Relaxed structures from a DFT study of C2H4 adsorbed on amorphous Al2O3 with 7.2 OH per nm²

They can include metastable forms and reference structures, such as a clean host or a free molecule. Learned potentials proposed many of the starting structures, and made any amorphous part.

A slab (Al36C2H18O61), relaxed in r2SCAN+rVV10 with the first 52 atoms held:
117
Lattice="10.3634 0 0 -0.0736 10.699 0 0 0 33" pbc="T T F"
H 0.559 4.656 5
H 9.607 0.713 5.199
H 5.632 10.403 5.731
O 0.467 5.129 5.829
O 9.748 10.666 5.761
H 9.216 6.821 6.071
O 5.081 10.394 6.52
H 5.85 3.325 6.611
H 1.074 0.032 6.696
O 8.667 6.339 6.703
O 9.895 2.857 6.856
O 7.309 9.059 6.923
O 7.394 1.112 7.008
O 5.21 2.731 7.013
O 2.407 3.369 7.13
Al 9.449 4.684 7.081
Al 1.776 5.05 7.104
O 2.843 6.349 7.106
Al 8.641 10.293 7.097
O 1.708 0.529 7.281
Al 1.059 2.227 7.485
Al 5.694 1.061 7.626
O 7.882 4.029 7.639
O 9.609 8.793 7.656
Al 5.698 9.097 7.78
Al 8.473 2.212 7.85
Al 8.071 7.673 7.858
O 3.776 9.044 8.201
Al 3.864 3.176 8.336
O 0.419 4.942 8.326
O 9.387 0.712 8.424
Al 3.141 7.388 8.432
O 4.031 1.361 8.509
O 6.329 7.542 8.528
Al 2.936 10.63 8.5
O 5.972 10.427 8.972
Al 6.879 4.149 9.114
O 0.801 2.328 9.245
O 5.134 4.168 9.174
Al 10.305 8.272 9.16
O 1.593 7.613 9.329
O 9.011 7.104 9.36
O 7.605 2.534 9.503
O 2.728 4.054 9.619
Al 0.226 0.58 9.739
O 4.096 6.629 9.674
Al 0.954 4.024 9.782
O 1.936 10.629 9.955
O 7.274 5.504 10.122
Al 5.875 6.843 10.183
O 9.971 9.604 10.252
Al 4.009 4.947 10.604
Al 5.891 10.123 10.642
Al 8.888 5.937 10.713
O 10.048 4.544 10.954
Al 8.023 1.817 11.086
Al 1.991 7.265 11.08
O 9.749 1.327 11.212
O 6.375 8.449 11.193
O 4.391 10.533 11.502
O 6.89 0.559 11.576
O 2.477 5.647 11.566
O 5.233 5.973 11.616
O 0.265 7.418 11.657
Al 2.555 10.394 11.687
O 4.521 3.562 11.761
Al 10.097 9.123 11.897
O 2.739 8.53 12.06
O 7.663 3.123 12.19
O 2.31 1.427 12.325
O 8.601 5.925 12.532
O 0.883 10.223 12.533
Al 0.402 1.203 12.711
Al 3.501 2.587 12.828
Al 6.026 3.334 12.771
Al 9.633 4.352 12.813
Al 7.067 8.494 12.872
Al 5.35 0.231 13.043
O 8.816 8.628 12.962
Al 2.265 5.346 13.307
Al 5.14 6.134 13.318
O 0.289 2.908 13.358
Al 9.962 7.021 13.441
O 5.081 1.911 13.493
O 0.545 5.493 13.524
H 1.233 3.251 13.656
O 2.623 3.73 13.798
O 6.487 7.148 13.82
O 6.623 9.985 13.786
O 9.405 0.91 13.925
O 6.043 4.705 13.898
O 3.498 6.555 13.876
Al 2.857 8.324 13.929
O 3.89 9.982 13.909
Al 7.627 5.631 14.212
O 0.995 8.031 14.158
O 8.653 4.131 14.374
Al 8.052 10.637 14.646
Al 9.18 2.502 14.87
O 8.908 6.768 14.939
H 3.896 10.065 14.879
H 0.826 8.365 15.047
H 8.632 7.617 15.34
O 7.622 1.541 15.375
O 3.029 8.597 15.69
O 8.48 9.415 15.812
H 7.041 1.721 16.112
O 10.091 2.463 16.326
H 2.937 7.861 16.293
H 5.342 6.267 16.421
H 0.432 3.091 16.48
H 9.009 9.687 16.564
H 6.552 4.154 16.688
C 6.392 6.249 16.694
C 7.053 5.103 16.842
H 6.864 7.213 16.845
H 8.098 5.069 17.123

A slab (Al36C2H18O61), relaxed in r2SCAN+rVV10 with the first 52 atoms held:
117
Lattice="10.3634 0 0 -0.0736 10.699 0 0 0 33" pbc="T T F"
H 0.559 4.656 5
H 9.607 0.713 5.199
H 5.632 10.403 5.731
O 0.467 5.129 5.829
O 9.748 10.666 5.761
H 9.216 6.821 6.071
O 5.081 10.394 6.52
H 5.85 3.325 6.611
H 1.074 0.032 6.696
O 8.667 6.339 6.703
O 9.895 2.857 6.856
O 7.309 9.059 6.923
O 7.394 1.112 7.008
O 5.21 2.731 7.013
O 2.407 3.369 7.13
Al 9.449 4.684 7.081
Al 1.776 5.05 7.104
O 2.843 6.349 7.106
Al 8.641 10.293 7.097
O 1.708 0.529 7.281
Al 1.059 2.227 7.485
Al 5.694 1.061 7.626
O 7.882 4.029 7.639
O 9.609 8.793 7.656
Al 5.698 9.097 7.78
Al 8.473 2.212 7.85
Al 8.071 7.673 7.858
O 3.776 9.044 8.201
Al 3.864 3.176 8.336
O 0.419 4.942 8.326
O 9.387 0.712 8.424
Al 3.141 7.388 8.432
O 4.031 1.361 8.509
O 6.329 7.542 8.528
Al 2.936 10.63 8.5
O 5.972 10.427 8.972
Al 6.879 4.149 9.114
O 0.801 2.328 9.245
O 5.134 4.168 9.174
Al 10.305 8.272 9.16
O 1.593 7.613 9.329
O 9.011 7.104 9.36
O 7.605 2.534 9.503
O 2.728 4.054 9.619
Al 0.226 0.58 9.739
O 4.096 6.629 9.674
Al 0.954 4.024 9.782
O 1.936 10.629 9.955
O 7.274 5.504 10.122
Al 5.875 6.843 10.183
O 9.971 9.604 10.252
Al 4.009 4.947 10.604
Al 5.891 10.123 10.642
Al 8.888 5.937 10.713
O 10.048 4.544 10.954
Al 8.023 1.817 11.086
Al 1.991 7.265 11.08
O 9.75 1.328 11.211
O 6.375 8.449 11.193
O 4.391 10.534 11.502
O 6.89 0.559 11.577
O 2.477 5.647 11.566
O 5.233 5.973 11.615
O 0.266 7.419 11.657
Al 2.555 10.395 11.687
O 4.521 3.563 11.761
Al 10.098 9.123 11.897
O 2.739 8.53 12.06
O 7.662 3.123 12.19
O 2.31 1.427 12.325
O 8.601 5.926 12.532
O 0.883 10.223 12.533
Al 0.402 1.203 12.711
Al 3.501 2.587 12.828
Al 6.026 3.334 12.771
Al 9.634 4.353 12.813
Al 7.067 8.495 12.872
Al 5.351 0.232 13.043
O 8.817 8.628 12.962
Al 2.266 5.346 13.307
Al 5.14 6.134 13.318
O 0.289 2.909 13.359
Al 9.962 7.022 13.441
O 5.081 1.911 13.493
O 0.545 5.494 13.525
H 1.234 3.252 13.657
O 2.623 3.73 13.798
O 6.488 7.148 13.82
O 6.623 9.986 13.787
O 9.404 0.91 13.924
O 6.043 4.705 13.898
O 3.499 6.556 13.876
Al 2.858 8.325 13.929
O 3.892 9.981 13.909
Al 7.627 5.632 14.212
O 0.996 8.031 14.158
O 8.653 4.132 14.374
Al 8.053 10.638 14.647
Al 9.181 2.503 14.869
O 8.909 6.769 14.939
H 3.899 10.063 14.878
H 0.827 8.364 15.048
H 8.634 7.619 15.34
O 7.626 1.541 15.379
O 3.03 8.597 15.689
O 8.482 9.416 15.812
H 7.05 1.72 16.122
O 10.096 2.464 16.324
H 2.941 7.861 16.292
H 5.336 6.261 16.413
H 0.432 3.097 16.479
H 9.018 9.687 16.56
H 6.557 4.156 16.678
C 6.385 6.25 16.691
C 7.052 5.107 16.837
H 6.85 7.217 16.846
H 8.096 5.079 17.123

A slab (Al36C2H18O61), relaxed in r2SCAN+rVV10 with the first 52 atoms held:
117
Lattice="10.3634 0 0 -0.0736 10.699 0 0 0 33" pbc="T T F"
H 0.559 4.656 5
H 9.607 0.713 5.199
H 5.632 10.403 5.731
O 0.467 5.129 5.829
O 9.748 10.666 5.761
H 9.216 6.821 6.071
O 5.081 10.394 6.52
H 5.85 3.325 6.611
H 1.074 0.032 6.696
O 8.667 6.339 6.703
O 9.895 2.857 6.856
O 7.309 9.059 6.923
O 7.394 1.112 7.008
O 5.21 2.731 7.013
O 2.407 3.369 7.13
Al 9.449 4.684 7.081
Al 1.776 5.05 7.104
O 2.843 6.349 7.106
Al 8.641 10.293 7.097
O 1.708 0.529 7.281
Al 1.059 2.227 7.485
Al 5.694 1.061 7.626
O 7.882 4.029 7.639
O 9.609 8.793 7.656
Al 5.698 9.097 7.78
Al 8.473 2.212 7.85
Al 8.071 7.673 7.858
O 3.776 9.044 8.201
Al 3.864 3.176 8.336
O 0.419 4.942 8.326
O 9.387 0.712 8.424
Al 3.141 7.388 8.432
O 4.031 1.361 8.509
O 6.329 7.542 8.528
Al 2.936 10.63 8.5
O 5.972 10.427 8.972
Al 6.879 4.149 9.114
O 0.801 2.328 9.245
O 5.134 4.168 9.174
Al 10.305 8.272 9.16
O 1.593 7.613 9.329
O 9.011 7.104 9.36
O 7.605 2.534 9.503
O 2.728 4.054 9.619
Al 0.226 0.58 9.739
O 4.096 6.629 9.674
Al 0.954 4.024 9.782
O 1.936 10.629 9.955
O 7.274 5.504 10.122
Al 5.875 6.843 10.183
O 9.971 9.604 10.252
Al 4.009 4.947 10.604
Al 5.887 10.126 10.644
Al 8.892 5.933 10.699
O 10.05 4.543 10.95
Al 8.018 1.818 11.088
Al 1.988 7.266 11.082
O 9.746 1.329 11.211
O 6.369 8.45 11.192
O 4.388 10.532 11.509
O 6.892 0.556 11.575
O 2.473 5.647 11.566
O 5.235 5.969 11.62
O 0.264 7.418 11.658
Al 2.549 10.393 11.688
O 4.518 3.565 11.767
Al 10.093 9.121 11.897
O 2.731 8.533 12.063
O 7.642 3.127 12.183
O 2.308 1.423 12.325
O 8.607 5.922 12.51
O 0.875 10.223 12.533
Al 0.396 1.202 12.714
Al 3.494 2.585 12.827
Al 6.016 3.329 12.783
Al 9.659 4.349 12.804
Al 7.06 8.504 12.872
O 8.811 8.612 12.957
Al 5.337 0.227 13.056
O 0.3 2.912 13.34
Al 2.262 5.355 13.31
Al 5.127 6.138 13.324
Al 9.953 7.032 13.45
O 5.07 1.909 13.499
O 0.539 5.502 13.526
H 1.242 3.248 13.654
O 2.624 3.736 13.792
O 6.488 7.142 13.806
O 6.62 9.99 13.788
O 9.398 0.922 13.927
O 6.045 4.711 13.917
O 3.491 6.563 13.868
Al 2.843 8.327 13.936
O 3.886 9.977 13.922
Al 7.639 5.625 14.096
O 0.975 8.034 14.165
O 8.656 4.135 14.352
Al 8.044 10.653 14.657
Al 9.177 2.51 14.876
O 8.854 6.737 14.94
H 3.893 10.043 14.894
H 0.837 8.339 15.071
H 8.574 7.585 15.345
O 7.609 1.56 15.367
O 2.996 8.583 15.693
O 8.487 9.414 15.79
H 7.02 1.762 16.093
H 0.453 5.552 16.136
H 2.627 4.365 16.169
O 10.134 2.454 16.293
H 2.929 7.814 16.262
H 0.285 3.192 16.617
H 8.992 9.664 16.565
C 2.322 5.024 16.977
C 1.154 5.657 16.957
H 3.013 5.135 17.805
H 0.851 6.305 17.773

A slab (Al36C2H18O61), relaxed in r2SCAN+rVV10 with the first 52 atoms held:
117
Lattice="10.3634 0 0 -0.0736 10.699 0 0 0 33" pbc="T T F"
H 0.559 4.656 5
H 9.607 0.713 5.199
H 5.632 10.403 5.731
O 0.467 5.129 5.829
O 9.748 10.666 5.761
H 9.216 6.821 6.071
O 5.081 10.394 6.52
H 5.85 3.325 6.611
H 1.074 0.032 6.696
O 8.667 6.339 6.703
O 9.895 2.857 6.856
O 7.309 9.059 6.923
O 7.394 1.112 7.008
O 5.21 2.731 7.013
O 2.407 3.369 7.13
Al 9.449 4.684 7.081
Al 1.776 5.05 7.104
O 2.843 6.349 7.106
Al 8.641 10.293 7.097
O 1.708 0.529 7.281
Al 1.059 2.227 7.485
Al 5.694 1.061 7.626
O 7.882 4.029 7.639
O 9.609 8.793 7.656
Al 5.698 9.097 7.78
Al 8.473 2.212 7.85
Al 8.071 7.673 7.858
O 3.776 9.044 8.201
Al 3.864 3.176 8.336
O 0.419 4.942 8.326
O 9.387 0.712 8.424
Al 3.141 7.388 8.432
O 4.031 1.361 8.509
O 6.329 7.542 8.528
Al 2.936 10.63 8.5
O 5.972 10.427 8.972
Al 6.879 4.149 9.114
O 0.801 2.328 9.245
O 5.134 4.168 9.174
Al 10.305 8.272 9.16
O 1.593 7.613 9.329
O 9.011 7.104 9.36
O 7.605 2.534 9.503
O 2.728 4.054 9.619
Al 0.226 0.58 9.739
O 4.096 6.629 9.674
Al 0.954 4.024 9.782
O 1.936 10.629 9.955
O 7.274 5.504 10.122
Al 5.875 6.843 10.183
O 9.971 9.604 10.252
Al 4.009 4.947 10.604
Al 5.927 10.129 10.641
Al 8.887 5.941 10.695
O 10.038 4.553 10.943
Al 8.052 1.817 11.084
Al 1.972 7.255 11.082
O 9.77 1.318 11.225
O 6.379 8.438 11.179
O 4.41 10.518 11.464
O 6.938 0.553 11.568
O 2.457 5.631 11.568
O 5.227 5.973 11.626
O 4.533 3.568 11.743
O 0.245 7.431 11.682
Al 2.568 10.388 11.721
Al 10.073 9.143 11.905
O 2.742 8.498 12.059
O 2.292 1.465 12.23
O 7.666 3.141 12.179
O 8.584 5.934 12.511
O 0.891 10.206 12.551
Al 0.433 1.186 12.755
Al 3.479 2.601 12.763
Al 6.022 3.334 12.759
Al 9.599 4.343 12.785
Al 7.025 8.489 12.863
Al 5.24 0.227 13.044
O 8.776 8.665 12.982
O 0.244 2.917 13.303
Al 2.238 5.341 13.312
Al 5.097 6.13 13.33
O 5.052 1.919 13.482
O 0.514 5.486 13.526
Al 9.947 7.024 13.461
H 1.152 3.263 13.612
O 2.628 3.72 13.796
O 6.46 7.135 13.813
O 6.492 9.963 13.762
O 3.581 10.171 13.762
O 9.349 0.897 13.89
O 6.026 4.702 13.913
O 3.458 6.55 13.881
Al 2.808 8.345 13.928
Al 7.616 5.63 14.1
O 0.957 8.029 14.203
O 8.617 4.13 14.365
H 3.202 10.622 14.538
Al 7.976 10.623 14.566
Al 9.129 2.483 14.843
O 8.832 6.744 14.938
H 2.127 2.171 15.014
O 1.749 1.276 15.052
H 0.769 8.395 15.076
O 7.549 1.518 15.336
H 8.547 7.603 15.316
O 3.102 8.632 15.644
H 6.703 1.825 15.662
O 8.462 9.407 15.724
H 0.461 0.255 16.241
H 3.045 7.873 16.225
C 0.977 1.216 16.284
C -0.001 2.379 16.386
H 0.567 3.312 16.507
H 8.274 9.551 16.652
H 1.689 1.175 17.117
H 9.8 2.265 17.322
